Relaxed structures: LaPtIn4Ga2

Biaxial strain was applied to LaPtIn4Ga2 in the (001) plane. Positive strain is tensile. Indices refer to the conventional cell of the ordered crystal (P4/mmm). The atoms and the rest of the lattice relaxed, so that the only stress is the imposed one.

LaPtIn4Ga2 (P4/mmm), -3% biaxial strain in the (001) plane, relaxed in r2SCAN (VASP):
{"group": "P4/mmm", "cell": {"a": 4.454, "c": 8.956}, "sites": [["Ga", "2h", 0.5, 0.5, 0.1346], ["In", "4i", 0, 0.5, 0.3213], ["La", "1a", 0, 0, 0], ["Pt", "1b", 0, 0, 0.5]]}

LaPtIn4Ga2 (P4/mmm), -3% biaxial strain in the (001) plane, relaxed in PBEsol (VASP):
{"group": "P4/mmm", "cell": {"a": 4.415, "c": 8.897}, "sites": [["Ga", "2h", 0.5, 0.5, 0.1342], ["In", "4i", 0, 0.5, 0.3203], ["La", "1a", 0, 0, 0], ["Pt", "1b", 0, 0, 0.5]]}

LaPtIn4Ga2 (P4/mmm), -1.5% biaxial strain in the (001) plane, relaxed in r2SCAN (VASP):
{"group": "P4/mmm", "cell": {"a": 4.523, "c": 8.809}, "sites": [["Ga", "2h", 0.5, 0.5, 0.1363], ["In", "4i", 0, 0.5, 0.3219], ["La", "1a", 0, 0, 0], ["Pt", "1b", 0, 0, 0.5]]}

LaPtIn4Ga2 (P4/mmm), -1.5% biaxial strain in the (001) plane, relaxed in PBEsol (VASP):
{"group": "P4/mmm", "cell": {"a": 4.483, "c": 8.75}, "sites": [["Ga", "2h", 0.5, 0.5, 0.136], ["In", "4i", 0, 0.5, 0.321], ["La", "1a", 0, 0, 0], ["Pt", "1b", 0, 0, 0.5]]}

LaPtIn4Ga2 (P4/mmm), +1.5% biaxial strain in the (001) plane, relaxed in r2SCAN (VASP):
{"group": "P4/mmm", "cell": {"a": 4.661, "c": 8.559}, "sites": [["Ga", "2h", 0.5, 0.5, 0.1397], ["In", "4i", 0, 0.5, 0.3228], ["La", "1a", 0, 0, 0], ["Pt", "1b", 0, 0, 0.5]]}

LaPtIn4Ga2 (P4/mmm), +1.5% biaxial strain in the (001) plane, relaxed in PBEsol (VASP):
{"group": "P4/mmm", "cell": {"a": 4.619, "c": 8.496}, "sites": [["Ga", "2h", 0.5, 0.5, 0.1397], ["In", "4i", 0, 0.5, 0.3219], ["La", "1a", 0, 0, 0], ["Pt", "1b", 0, 0, 0.5]]}

LaPtIn4Ga2 (P4/mmm), +3% biaxial strain in the (001) plane, relaxed in r2SCAN (VASP):
{"group": "P4/mmm", "cell": {"a": 4.73, "c": 8.434}, "sites": [["Ga", "2h", 0.5, 0.5, 0.1417], ["In", "4i", 0, 0.5, 0.3229], ["La", "1a", 0, 0, 0], ["Pt", "1b", 0, 0, 0.5]]}

LaPtIn4Ga2 (P4/mmm), +3% biaxial strain in the (001) plane, relaxed in PBEsol (VASP):
{"group": "P4/mmm", "cell": {"a": 4.688, "c": 8.365}, "sites": [["Ga", "2h", 0.5, 0.5, 0.1419], ["In", "4i", 0, 0.5, 0.3218], ["La", "1a", 0, 0, 0], ["Pt", "1b", 0, 0, 0.5]]}

LaPtIn4Ga2 (P4/mmm), +3% biaxial strain in the (001) plane, other dimensions held, relaxed in r2SCAN (VASP):
{"group": "P4/mmm", "cell": {"a": 4.73, "c": 8.681}, "sites": [["Ga", "2h", 0.5, 0.5, 0.1397], ["In", "4i", 0, 0.5, 0.3244], ["La", "1a", 0, 0, 0], ["Pt", "1b", 0, 0, 0.5]]}

LaPtIn4Ga2 (P4/mmm), +3% biaxial strain in the (001) plane, other dimensions held, relaxed in PBEsol (VASP):
{"group": "P4/mmm", "cell": {"a": 4.688, "c": 8.623}, "sites": [["Ga", "2h", 0.5, 0.5, 0.1397], ["In", "4i", 0, 0.5, 0.3235], ["La", "1a", 0, 0, 0], ["Pt", "1b", 0, 0, 0.5]]}
